Relaxed structures from a DFT study of As on Si's site at the coherent twin boundary on (111) in Si (Fd-3m)

They can include metastable forms, forms that only their symmetry keeps from distorting, and reference structures, such as a clean host or a free molecule. Many lattices were held, and may come from another functional. Learned potentials proposed many of the starting structures, and made any amorphous part.

A periodic cell with the fault and a point defect at one site (1 As and 287 Si atoms), relaxed in r2SCAN:
288
Lattice="11.54 -6.6626 0 0 13.3252 0 0 0 37.7229" pbc="T T T"
Si 9.612 -3.33 2.339
Si 3.847 -0.02 2.343
Si 7.698 -0.003 2.336
Si 11.537 0.003 2.339
Si 1.907 3.34 2.344
Si 5.787 3.34 2.344
Si 9.62 3.332 2.339
Si 3.847 6.666 2.336
Si 7.696 6.665 2.339
Si 11.536 6.66 2.337
Si 1.922 9.989 2.339
Si 5.771 9.989 2.34
Si 7.693 -4.442 3.126
Si 11.532 -4.447 3.119
Si 5.778 -1.115 3.119
Si 9.618 -1.112 3.124
Si 3.847 2.22 3.061
Si 7.701 2.216 3.12
Si 1.923 5.56 3.119
Si 5.77 5.56 3.119
Si 9.615 5.551 3.124
Si 0 8.883 3.126
Si 3.846 8.884 3.124
Si 1.916 12.21 3.119
Si 7.693 -4.442 5.479
Si 11.528 -4.429 5.471
Si 5.765 -1.128 5.471
Si 9.613 -1.109 5.478
As 3.846 2.221 5.485
Si 7.706 2.234 5.471
Si 1.905 5.555 5.47
Si 5.788 5.555 5.47
Si 9.621 5.554 5.478
Si 0 8.883 5.479
Si 3.847 8.878 5.478
Si 1.929 12.197 5.471
Si 7.695 -2.221 6.268
Si 11.533 -2.217 6.27
Si 1.865 1.077 6.286
Si 5.827 1.076 6.286
Si 9.617 1.108 6.268
Si 7.7 4.445 6.27
Si 11.539 4.442 6.268
Si 3.847 4.509 6.287
Si 1.925 7.773 6.268
Si 5.768 7.773 6.268
Si 9.616 7.771 6.268
Si 3.847 11.096 6.27
Si 9.616 -5.551 8.619
Si 7.692 -2.223 8.62
Si 11.536 -2.218 8.621
Si 1.928 1.113 8.636
Si 5.764 1.113 8.636
Si 9.617 1.112 8.619
Si 3.846 4.435 8.637
Si 7.697 4.444 8.621
Si 1.921 7.773 8.619
Si 5.772 7.773 8.62
Si 0.001 11.102 8.619
Si 3.847 11.098 8.621
Si 9.616 -3.331 9.407
Si 3.847 -0.008 9.41
Si 7.697 -0.003 9.401
Si 11.539 0 9.407
Si 1.917 3.334 9.411
Si 5.776 3.334 9.411
Si 9.617 3.332 9.407
Si 3.847 6.667 9.402
Si 7.694 6.663 9.407
Si 11.536 6.66 9.402
Si 1.923 9.992 9.407
Si 5.77 9.993 9.407
Si 5.769 -3.331 11.78
Si 9.617 -3.332 11.78
Si 0 0 11.778
Si 3.847 -0.001 11.784
Si 7.692 0 11.777
Si 1.923 3.331 11.784
Si 5.77 3.33 11.784
Si 9.616 3.331 11.78
Si 0 6.662 11.78
Si 3.846 6.661 11.778
Si 7.693 6.662 11.78
Si 1.923 9.994 11.78
Si 9.616 -5.553 12.565
Si 7.693 -2.221 12.565
Si 11.539 -2.221 12.567
Si 1.922 1.109 12.567
Si 5.771 1.109 12.567
Si 9.616 1.11 12.565
Si 3.847 4.442 12.567
Si 7.694 4.442 12.567
Si 1.923 7.773 12.565
Si 5.77 7.773 12.565
Si -0.001 11.104 12.565
Si 3.846 11.102 12.567
Si 9.617 -5.553 14.919
Si 3.846 -2.221 14.921
Si 7.693 -2.221 14.919
Si 1.923 1.11 14.921
Si 5.77 1.11 14.922
Si 9.616 1.11 14.919
Si 0 4.441 14.921
Si 3.846 4.441 14.921
Si 7.693 4.441 14.921
Si 1.924 7.773 14.919
Si 5.769 7.772 14.919
Si 0 11.104 14.919
Si 7.693 -4.442 15.702
Si 1.923 -1.111 15.705
Si 5.77 -1.111 15.705
Si 9.617 -1.111 15.704
Si -0.001 2.22 15.704
Si 3.847 2.22 15.705
Si 7.694 2.22 15.704
Si 1.923 5.552 15.704
Si 5.77 5.552 15.704
Si 9.616 5.552 15.704
Si 0 8.883 15.702
Si 3.846 8.883 15.704
Si 7.693 -4.442 18.059
Si 1.923 -1.111 18.06
Si 5.77 -1.111 18.06
Si 9.616 -1.111 18.06
Si 0 2.22 18.06
Si 3.847 2.22 18.061
Si 7.693 2.22 18.06
Si 1.923 5.552 18.06
Si 5.77 5.552 18.06
Si 9.617 5.552 18.06
Si 0 8.883 18.059
Si 3.846 8.883 18.06
Si 5.77 -3.332 18.845
Si 9.616 -3.332 18.844
Si 0 0 18.845
Si 3.846 0 18.845
Si 7.693 0 18.845
Si 1.923 3.331 18.845
Si 5.77 3.331 18.845
Si 9.617 3.331 18.844
Si 0 6.662 18.845
Si 3.846 6.662 18.845
Si 7.693 6.662 18.844
Si 1.923 9.993 18.845
Si 5.77 -3.332 21.201
Si 9.616 -3.331 21.201
Si 0 0 21.201
Si 3.847 0 21.201
Si 7.693 0 21.201
Si 1.923 3.331 21.201
Si 5.77 3.331 21.201
Si 9.617 3.331 21.201
Si 0 6.663 21.201
Si 3.847 6.663 21.201
Si 7.693 6.663 21.201
Si 1.923 9.994 21.201
Si 9.617 -5.552 21.986
Si 3.846 -2.221 21.986
Si 7.693 -2.221 21.986
Si 1.923 1.11 21.986
Si 5.77 1.11 21.986
Si 9.616 1.11 21.986
Si 0 4.442 21.986
Si 3.846 4.442 21.986
Si 7.693 4.442 21.986
Si 1.923 7.773 21.986
Si 5.77 7.773 21.986
Si 0 11.104 21.986
Si 9.616 -5.552 24.342
Si 3.847 -2.221 24.342
Si 7.693 -2.221 24.342
Si 1.923 1.11 24.342
Si 5.77 1.11 24.342
Si 9.617 1.11 24.342
Si 0 4.442 24.342
Si 3.847 4.442 24.342
Si 7.693 4.442 24.342
Si 1.923 7.773 24.342
Si 5.77 7.773 24.342
Si 0 11.104 24.342
Si 7.693 -4.442 25.127
Si 1.923 -1.11 25.127
Si 5.77 -1.11 25.127
Si 9.616 -1.11 25.127
Si 0 2.221 25.126
Si 3.847 2.221 25.126
Si 7.693 2.221 25.127
Si 1.923 5.552 25.126
Si 5.77 5.552 25.126
Si 9.617 5.552 25.127
Si 0 8.883 25.127
Si 3.847 8.883 25.127
Si 7.693 -4.442 27.481
Si 1.923 -1.111 27.481
Si 5.77 -1.111 27.481
Si 9.616 -1.11 27.481
Si 0 2.221 27.48
Si 3.847 2.221 27.48
Si 7.693 2.221 27.481
Si 1.923 5.552 27.481
Si 5.77 5.552 27.481
Si 9.617 5.552 27.481
Si 0 8.883 27.481
Si 3.847 8.883 27.481
Si 5.77 -3.331 28.269
Si 9.617 -3.331 28.269
Si 0 0 28.269
Si 3.847 0 28.268
Si 7.693 0 28.269
Si 1.923 3.331 28.268
Si 5.77 3.331 28.268
Si 9.617 3.331 28.269
Si 0 6.662 28.269
Si 3.847 6.662 28.269
Si 7.693 6.662 28.269
Si 1.923 9.994 28.269
Si 5.77 -3.332 30.644
Si 9.616 -3.331 30.643
Si 0 0 30.644
Si 3.847 0 30.643
Si 7.693 0 30.644
Si 1.923 3.331 30.642
Si 5.77 3.331 30.643
Si 9.617 3.331 30.643
Si 0 6.662 30.644
Si 3.847 6.662 30.644
Si 7.694 6.662 30.643
Si 1.923 9.993 30.643
Si 7.693 -4.442 31.431
Si 1.923 -1.111 31.431
Si 5.77 -1.111 31.431
Si 9.617 -1.111 31.432
Si 0 2.221 31.431
Si 3.847 2.221 31.429
Si 7.693 2.221 31.431
Si 1.923 5.552 31.431
Si 5.77 5.552 31.431
Si 9.616 5.552 31.432
Si 0 8.883 31.431
Si 3.846 8.883 31.432
Si 7.693 -4.442 33.784
Si 1.924 -1.111 33.785
Si 5.77 -1.111 33.785
Si 9.617 -1.111 33.786
Si 0 2.221 33.785
Si 3.846 2.22 33.783
Si 7.693 2.221 33.785
Si 1.923 5.552 33.785
Si 5.77 5.552 33.785
Si 9.616 5.551 33.786
Si 0 8.883 33.784
Si 3.847 8.884 33.787
Si 9.616 -5.552 34.568
Si 3.847 -2.22 34.571
Si 7.693 -2.222 34.568
Si 1.923 1.11 34.567
Si 5.77 1.11 34.567
Si 9.617 1.11 34.568
Si 0.001 4.441 34.571
Si 3.846 4.441 34.567
Si 7.692 4.441 34.571
Si 1.923 7.773 34.568
Si 5.77 7.773 34.568
Si 0 11.104 34.568
Si 3.847 -2.222 36.927
Si 7.694 -2.222 36.923
Si 1.921 1.109 36.923
Si 5.772 1.109 36.923
Si 9.617 1.11 36.923
Si 0 4.441 36.927
Si 3.846 4.443 36.923
Si 7.693 4.441 36.927
Si 1.923 7.773 36.923
Si 5.77 7.773 36.923
Si 9.616 7.772 36.923
Si -0.001 11.103 36.923
Si 5.771 -3.332 37.708
Si 9.616 -3.333 37.707
Si 3.847 0.004 37.706
Si 7.695 -0.001 37.705
Si 1.927 3.328 37.707
Si 5.766 3.328 37.707
Si 9.617 3.33 37.707
Si 0 6.663 37.707
Si 3.846 6.664 37.705
Si 7.693 6.663 37.707
Si 11.538 6.661 37.705
Si 1.923 9.993 37.707

A periodic cell with the fault and a point defect at one site (1 As and 287 Si atoms), relaxed in r2SCAN:
288
Lattice="11.54 -6.6626 0 0 13.3252 0 0 0 37.7229" pbc="T T T"
Si 9.616 -3.329 2.337
Si 3.846 -0.067 2.321
Si 7.7 -0.004 2.336
Si 11.538 0 2.338
Si 9.617 3.333 2.338
Si 1.864 3.366 2.32
Si 5.829 3.366 2.32
Si 3.846 6.671 2.336
Si 7.695 6.662 2.337
Si 11.533 6.659 2.336
Si 1.924 9.993 2.338
Si 5.769 9.993 2.338
Si 11.528 -4.455 3.135
Si 7.693 -4.442 3.127
Si 5.787 -1.114 3.135
Si 9.62 -1.112 3.128
As 3.847 2.222 3.122
Si 7.706 2.208 3.136
Si 1.929 5.569 3.135
Si 5.765 5.57 3.136
Si 9.613 5.55 3.128
Si 0 8.883 3.127
Si 3.847 8.888 3.128
Si 1.906 12.211 3.135
Si 7.693 -4.442 5.481
Si 11.533 -4.438 5.487
Si 5.77 -1.119 5.487
Si 9.615 -1.109 5.482
Si 3.846 2.221 5.546
Si 7.7 2.225 5.487
Si 1.916 5.557 5.487
Si 5.777 5.557 5.487
Si 9.618 5.553 5.482
Si 0 8.884 5.481
Si 3.847 8.882 5.482
Si 1.923 12.207 5.487
Si 7.696 -2.224 6.266
Si 11.536 -2.219 6.269
Si 1.907 1.101 6.263
Si 5.786 1.101 6.263
Si 9.621 1.109 6.266
Si 7.697 4.444 6.269
Si 11.537 4.439 6.266
Si 3.847 4.46 6.262
Si 1.922 7.777 6.267
Si 5.771 7.777 6.267
Si 9.613 7.772 6.266
Si 3.847 11.1 6.269
Si 9.616 -5.552 8.619
Si 7.693 -2.222 8.619
Si 11.538 -2.22 8.621
Si 1.926 1.112 8.62
Si 5.766 1.112 8.62
Si 9.617 1.111 8.619
Si 3.846 4.438 8.62
Si 7.695 4.443 8.621
Si 1.922 7.773 8.619
Si 5.771 7.774 8.619
Si 0 11.103 8.619
Si 3.847 11.102 8.621
Si 5.77 -3.332 9.406
Si 9.616 -3.331 9.406
Si -0.001 -0.001 9.402
Si 3.846 -0.002 9.405
Si 7.694 -0.001 9.402
Si 1.922 3.332 9.405
Si 5.771 3.332 9.405
Si 9.617 3.332 9.406
Si -0.001 6.663 9.406
Si 3.847 6.664 9.402
Si 7.694 6.663 9.406
Si 1.923 9.993 9.406
Si 5.769 -3.331 11.779
Si 9.617 -3.331 11.779
Si 0 0 11.777
Si 3.846 0 11.779
Si 7.692 0 11.777
Si 1.923 3.331 11.779
Si 5.769 3.331 11.779
Si 9.616 3.331 11.779
Si -0.001 6.662 11.78
Si 3.846 6.662 11.777
Si 7.693 6.662 11.779
Si 1.923 9.994 11.779
Si 9.617 -5.552 12.565
Si 3.846 -2.221 12.566
Si 7.693 -2.22 12.565
Si 1.923 1.11 12.566
Si 5.769 1.11 12.566
Si 9.616 1.11 12.565
Si 0 4.442 12.566
Si 3.846 4.442 12.566
Si 7.693 4.442 12.566
Si 1.924 7.773 12.565
Si 5.769 7.773 12.565
Si -0.001 11.105 12.565
Si 9.617 -5.553 14.919
Si 3.846 -2.221 14.92
Si 7.693 -2.221 14.919
Si 1.923 1.11 14.92
Si 5.769 1.11 14.92
Si 9.616 1.11 14.919
Si 0 4.441 14.92
Si 3.846 4.441 14.92
Si 7.693 4.441 14.92
Si 1.924 7.773 14.919
Si 5.769 7.773 14.919
Si 0 11.104 14.919
Si 7.693 -4.442 15.703
Si 1.923 -1.111 15.704
Si 5.77 -1.111 15.704
Si 9.617 -1.111 15.704
Si 0 2.221 15.704
Si 3.846 2.221 15.705
Si 7.693 2.221 15.704
Si 1.923 5.552 15.704
Si 5.77 5.552 15.704
Si 9.616 5.552 15.704
Si 0 8.883 15.703
Si 3.846 8.884 15.704
Si 7.693 -4.442 18.059
Si 1.923 -1.111 18.06
Si 5.77 -1.111 18.06
Si 9.617 -1.111 18.06
Si 0 2.22 18.06
Si 3.847 2.22 18.061
Si 7.693 2.22 18.06
Si 1.923 5.552 18.06
Si 5.77 5.552 18.06
Si 9.617 5.552 18.06
Si 0 8.883 18.059
Si 3.847 8.883 18.06
Si 5.77 -3.332 18.845
Si 9.616 -3.332 18.845
Si 0 0 18.845
Si 3.846 0 18.845
Si 7.693 0 18.845
Si 1.923 3.331 18.845
Si 5.77 3.331 18.845
Si 9.617 3.331 18.845
Si 0 6.662 18.845
Si 3.847 6.662 18.845
Si 7.693 6.662 18.845
Si 1.923 9.994 18.845
Si 5.77 -3.332 21.201
Si 9.617 -3.332 21.201
Si 0 0 21.201
Si 3.847 -0.001 21.201
Si 7.693 0 21.201
Si 1.923 3.331 21.201
Si 5.77 3.331 21.201
Si 9.617 3.331 21.201
Si 0 6.662 21.201
Si 3.847 6.662 21.201
Si 7.693 6.662 21.201
Si 1.923 9.993 21.201
Si 9.617 -5.553 21.986
Si 3.847 -2.221 21.986
Si 7.693 -2.221 21.986
Si 1.923 1.11 21.987
Si 5.77 1.11 21.986
Si 9.617 1.11 21.986
Si 0 4.441 21.986
Si 3.847 4.441 21.987
Si 7.693 4.441 21.986
Si 1.923 7.773 21.986
Si 5.77 7.772 21.986
Si 0 11.104 21.986
Si 9.617 -5.553 24.342
Si 3.847 -2.222 24.342
Si 7.693 -2.221 24.342
Si 1.923 1.11 24.342
Si 5.77 1.11 24.342
Si 9.617 1.11 24.342
Si 0 4.441 24.342
Si 3.847 4.441 24.342
Si 7.694 4.441 24.342
Si 1.923 7.772 24.342
Si 5.77 7.772 24.342
Si 0 11.104 24.342
Si 7.693 -4.442 25.127
Si 1.923 -1.111 25.127
Si 5.77 -1.111 25.127
Si 9.617 -1.111 25.127
Si 0 2.22 25.127
Si 3.847 2.22 25.127
Si 7.693 2.22 25.127
Si 1.923 5.552 25.127
Si 5.77 5.552 25.127
Si 9.617 5.552 25.127
Si 0 8.883 25.127
Si 3.847 8.883 25.127
Si 7.694 -4.442 27.481
Si 1.923 -1.111 27.481
Si 5.77 -1.111 27.481
Si 9.617 -1.111 27.481
Si 0 2.22 27.481
Si 3.847 2.22 27.481
Si 7.694 2.22 27.481
Si 1.924 5.552 27.481
Si 5.77 5.552 27.481
Si 9.617 5.552 27.481
Si 0 8.883 27.48
Si 3.847 8.883 27.481
Si 5.77 -3.332 28.269
Si 9.617 -3.332 28.268
Si 0 -0.001 28.269
Si 3.847 0 28.268
Si 7.694 0 28.269
Si 1.924 3.331 28.268
Si 5.77 3.331 28.269
Si 9.617 3.331 28.268
Si 0 6.662 28.269
Si 3.847 6.662 28.269
Si 7.694 6.662 28.268
Si 1.924 9.993 28.268
Si 5.77 -3.332 30.643
Si 9.617 -3.332 30.643
Si 0 -0.001 30.644
Si 3.847 -0.001 30.643
Si 7.694 0 30.643
Si 1.923 3.331 30.643
Si 5.77 3.331 30.643
Si 9.617 3.331 30.643
Si 0 6.662 30.643
Si 3.847 6.662 30.644
Si 7.694 6.662 30.643
Si 1.924 9.993 30.643
Si 7.693 -4.442 31.43
Si 1.924 -1.111 31.43
Si 5.77 -1.111 31.43
Si 9.617 -1.111 31.431
Si 0 2.221 31.43
Si 3.847 2.22 31.429
Si 7.694 2.221 31.43
Si 1.923 5.552 31.43
Si 5.771 5.552 31.43
Si 9.616 5.552 31.431
Si 0 8.883 31.43
Si 3.847 8.883 31.432
Si 7.693 -4.442 33.783
Si 11.539 -4.442 33.784
Si 5.77 -1.112 33.784
Si 9.617 -1.111 33.786
Si 3.847 2.221 33.783
Si 7.694 2.221 33.784
Si 1.923 5.553 33.784
Si 5.771 5.553 33.784
Si 9.616 5.552 33.786
Si 0 8.883 33.783
Si 3.846 8.884 33.786
Si 1.923 12.213 33.784
Si 9.616 -5.552 34.567
Si 3.847 -2.219 34.569
Si 7.694 -2.222 34.567
Si 1.923 1.11 34.563
Si 5.77 1.11 34.563
Si 9.618 1.11 34.567
Si 0.001 4.441 34.569
Si 3.847 4.442 34.563
Si 7.692 4.441 34.569
Si 1.923 7.774 34.567
Si 5.77 7.774 34.567
Si -0.001 11.103 34.567
Si 9.615 -5.552 36.922
Si 7.695 -2.222 36.922
Si 11.536 -2.218 36.927
Si 1.917 1.107 36.918
Si 5.776 1.107 36.918
Si 9.618 1.11 36.922
Si 3.846 4.449 36.918
Si 7.696 4.444 36.927
Si 11.538 4.441 36.922
Si 1.923 7.775 36.922
Si 5.77 7.775 36.922
Si 3.847 11.1 36.927
Si 5.772 -3.33 37.707
Si 9.616 -3.333 37.707
Si 3.847 0.006 37.692
Si 7.698 -0.002 37.706
Si 1.928 3.328 37.691
Si 5.764 3.328 37.691
Si 9.617 3.33 37.707
Si 0.001 6.664 37.707
Si 3.847 6.668 37.705
Si 7.692 6.664 37.707
Si 11.535 6.66 37.706
Si 1.921 9.995 37.707

A periodic cell with the fault and a point defect at one site (1 As and 287 Si atoms), relaxed in r2SCAN:
288
Lattice="11.54 -6.6626 0 0 13.3252 0 0 0 37.7229" pbc="T T T"
Si 5.769 -3.331 2.341
Si 9.61 -3.327 2.346
Si 3.854 0.004 2.346
Si 7.694 0 2.34
Si 1.93 3.335 2.346
Si 5.772 3.332 2.341
Si 9.617 3.322 2.346
Si 0.001 6.661 2.342
Si 3.847 6.662 2.34
Si 7.687 6.666 2.346
Si 1.924 9.985 2.346
Si 0 0 2.405
Si 7.69 -4.44 3.129
Si 1.94 -1.12 3.122
Si 5.774 -1.112 3.127
Si 9.616 -1.107 3.127
Si 0 2.239 3.122
Si 3.85 2.223 3.129
Si 7.69 2.217 3.127
Si 9.601 5.542 3.123
Si 1.925 5.556 3.127
Si 5.766 5.55 3.126
Si 0 8.879 3.129
Si 3.851 8.88 3.127
Si 7.692 -4.441 5.483
Si 1.92 -1.109 5.482
Si 5.771 -1.111 5.481
Si 9.616 -1.111 5.481
Si 0 2.216 5.482
Si 3.848 2.221 5.483
Si 7.694 2.219 5.481
Si 1.925 5.552 5.481
Si 5.77 5.552 5.481
Si 9.62 5.553 5.482
Si 0.001 8.881 5.483
Si 3.847 8.882 5.481
Si 9.615 -5.552 6.264
Si 3.848 -2.222 6.261
Si 7.693 -2.221 6.264
Si 1.925 1.111 6.264
Si 5.77 1.11 6.264
Si 9.617 1.109 6.264
Si 0 4.442 6.261
Si 3.848 4.441 6.264
Si 7.693 4.44 6.261
Si 1.924 7.772 6.264
Si 5.77 7.772 6.264
Si 0 11.102 6.264
Si 9.617 -5.552 8.618
Si 3.846 -2.221 8.615
Si 7.694 -2.221 8.618
Si 1.923 1.11 8.618
Si 5.77 1.11 8.618
Si 9.617 1.11 8.618
Si 0 4.44 8.615
Si 3.847 4.442 8.618
Si 7.695 4.442 8.615
Si 1.924 7.772 8.618
Si 5.77 7.773 8.618
Si 0 11.104 8.618
Si 5.769 -3.331 9.403
Si 9.617 -3.331 9.404
Si 0 0 9.405
Si 3.847 -0.001 9.404
Si 7.694 0 9.405
Si 1.923 3.331 9.404
Si 5.771 3.331 9.403
Si 9.617 3.331 9.404
Si 0 6.661 9.403
Si 3.847 6.662 9.405
Si 7.694 6.662 9.404
Si 1.924 9.994 9.404
Si 5.77 -3.331 11.778
Si 9.617 -3.331 11.779
Si 0 0 11.78
Si 3.846 0 11.779
Si 7.694 0 11.779
Si 1.923 3.331 11.779
Si 5.771 3.331 11.778
Si 9.617 3.332 11.778
Si 0 6.662 11.778
Si 3.847 6.663 11.779
Si 7.694 6.663 11.778
Si 1.924 9.994 11.778
Si 9.617 -5.552 12.567
Si 3.847 -2.221 12.566
Si 7.693 -2.221 12.566
Si 1.924 1.111 12.567
Si 5.77 1.11 12.566
Si 9.617 1.11 12.566
Si 0 4.442 12.566
Si 3.847 4.442 12.566
Si 7.693 4.442 12.566
Si 1.924 7.773 12.566
Si 5.77 7.773 12.566
Si 0 11.104 12.566
Si 9.617 -5.552 14.921
Si 3.847 -2.221 14.92
Si 7.694 -2.221 14.92
Si 1.923 1.111 14.921
Si 5.77 1.111 14.92
Si 9.617 1.111 14.92
Si 0 4.442 14.921
Si 3.847 4.442 14.92
Si 7.694 4.442 14.92
Si 1.924 7.773 14.92
Si 5.77 7.773 14.92
Si 0 11.105 14.921
Si 7.694 -4.441 15.705
Si 1.924 -1.11 15.705
Si 5.77 -1.11 15.705
Si 9.617 -1.11 15.705
Si 0 2.221 15.705
Si 3.847 2.221 15.705
Si 7.694 2.221 15.704
Si 1.924 5.553 15.705
Si 5.77 5.552 15.704
Si 9.617 5.552 15.705
Si 0 8.884 15.705
Si 3.847 8.884 15.705
Si 7.694 -4.441 18.061
Si 1.924 -1.11 18.061
Si 5.77 -1.11 18.061
Si 9.617 -1.11 18.061
Si 0 2.221 18.061
Si 3.847 2.221 18.061
Si 7.694 2.221 18.06
Si 1.924 5.552 18.061
Si 5.77 5.552 18.06
Si 9.617 5.552 18.061
Si 0 8.884 18.061
Si 3.847 8.884 18.061
Si 5.77 -3.331 18.846
Si 9.617 -3.331 18.846
Si 0 0 18.846
Si 3.847 0 18.846
Si 7.694 0 18.846
Si 1.924 3.332 18.846
Si 5.77 3.332 18.846
Si 9.617 3.332 18.846
Si 0 6.663 18.846
Si 3.847 6.663 18.846
Si 7.694 6.663 18.846
Si 1.924 9.994 18.846
Si 5.77 -3.331 21.202
Si 9.617 -3.331 21.202
Si 0 0 21.202
Si 3.847 0 21.202
Si 7.694 0 21.202
Si 1.924 3.332 21.202
Si 5.77 3.332 21.202
Si 9.617 3.332 21.202
Si 0 6.663 21.202
Si 3.847 6.663 21.202
Si 7.694 6.663 21.202
Si 1.924 9.994 21.202
Si 9.617 -5.552 21.987
Si 3.847 -2.22 21.987
Si 7.694 -2.22 21.988
Si 1.924 1.111 21.987
Si 5.77 1.111 21.987
Si 9.617 1.111 21.987
Si 0 4.442 21.987
Si 3.847 4.442 21.987
Si 7.694 4.442 21.987
Si 1.924 7.773 21.987
Si 5.77 7.773 21.987
Si 0 11.105 21.987
Si 9.617 -5.551 24.343
Si 3.847 -2.22 24.343
Si 7.694 -2.22 24.343
Si 1.924 1.111 24.343
Si 5.77 1.111 24.343
Si 9.617 1.111 24.343
Si 0 4.442 24.343
Si 3.847 4.443 24.343
Si 7.694 4.442 24.343
Si 1.924 7.774 24.343
Si 5.77 7.774 24.343
Si 0 11.105 24.343
Si 7.693 -4.441 25.127
Si 1.923 -1.11 25.127
Si 5.77 -1.11 25.128
Si 9.617 -1.11 25.128
Si 0 2.222 25.127
Si 3.847 2.222 25.127
Si 7.693 2.222 25.128
Si 1.923 5.553 25.128
Si 5.77 5.553 25.128
Si 9.617 5.553 25.127
Si 0 8.884 25.127
Si 3.847 8.884 25.128
Si 7.693 -4.441 27.481
Si 1.924 -1.11 27.481
Si 5.77 -1.11 27.482
Si 9.617 -1.109 27.482
Si 0 2.222 27.482
Si 3.847 2.222 27.481
Si 7.693 2.222 27.482
Si 1.923 5.553 27.482
Si 5.77 5.553 27.482
Si 9.617 5.553 27.481
Si 0 8.884 27.481
Si 3.847 8.884 27.482
Si 5.771 -3.331 28.27
Si 9.616 -3.331 28.268
Si 0 0.001 28.268
Si 3.847 0.001 28.268
Si 7.693 0.001 28.268
Si 1.924 3.332 28.269
Si 5.77 3.332 28.27
Si 9.617 3.332 28.268
Si 0 6.664 28.27
Si 3.847 6.663 28.268
Si 7.694 6.664 28.268
Si 1.923 9.994 28.268
Si 5.771 -3.331 30.645
Si 9.616 -3.33 30.642
Si 0 0.001 30.642
Si 3.848 0.001 30.642
Si 7.693 0.001 30.642
Si 1.924 3.333 30.643
Si 5.769 3.332 30.645
Si 9.616 3.331 30.643
Si 0 6.664 30.645
Si 3.847 6.663 30.642
Si 7.693 6.663 30.642
Si 1.924 9.993 30.642
Si 7.695 -4.442 31.431
Si 1.924 -1.11 31.425
Si 5.771 -1.11 31.429
Si 9.616 -1.109 31.429
Si 0 2.222 31.425
Si 3.845 2.221 31.431
Si 7.693 2.221 31.429
Si 1.924 5.554 31.429
Si 5.769 5.553 31.429
Si 9.617 5.553 31.425
Si 0 8.886 31.431
Si 3.847 8.883 31.429
Si 7.69 -4.439 33.787
Si 1.93 -1.113 33.778
Si 5.771 -1.11 33.782
Si 9.616 -1.108 33.782
Si 0 2.229 33.779
Si 3.85 2.224 33.787
Si 7.692 2.221 33.782
Si 9.611 5.549 33.779
Si 1.924 5.555 33.782
Si 5.769 5.552 33.782
Si 0 8.88 33.787
Si 3.848 8.883 33.782
Si 9.622 -5.554 34.55
Si 3.851 -2.223 34.565
Si 7.695 -2.219 34.566
Si 1.918 1.108 34.551
Si 5.77 1.109 34.567
Si 9.615 1.112 34.566
Si 0 4.448 34.564
Si 3.846 4.444 34.566
Si 7.689 4.44 34.565
Si 1.926 7.774 34.567
Si 5.77 7.772 34.566
Si 0 11.111 34.55
Si 9.558 -5.518 36.902
Si 3.854 -2.225 36.918
Si 7.692 -2.221 36.919
Si 1.983 1.145 36.902
Si 5.771 1.112 36.92
Si 9.618 1.109 36.919
Si 3.849 4.442 36.92
Si 7.687 4.438 36.918
Si 0 4.45 36.918
Si 1.923 7.772 36.92
Si 5.77 7.775 36.919
Si 0 11.037 36.902
Si 5.774 -3.333 37.71
Si 9.623 -3.314 37.717
As 0.001 0 37.704
Si 3.86 -0.013 37.717
Si 7.694 0 37.71
Si 1.918 3.35 37.717
Si 5.767 3.329 37.71
Si 9.599 3.327 37.718
Si 7.681 6.65 37.717
Si 0 6.668 37.71
Si 3.847 6.663 37.709
Si 1.941 9.99 37.717
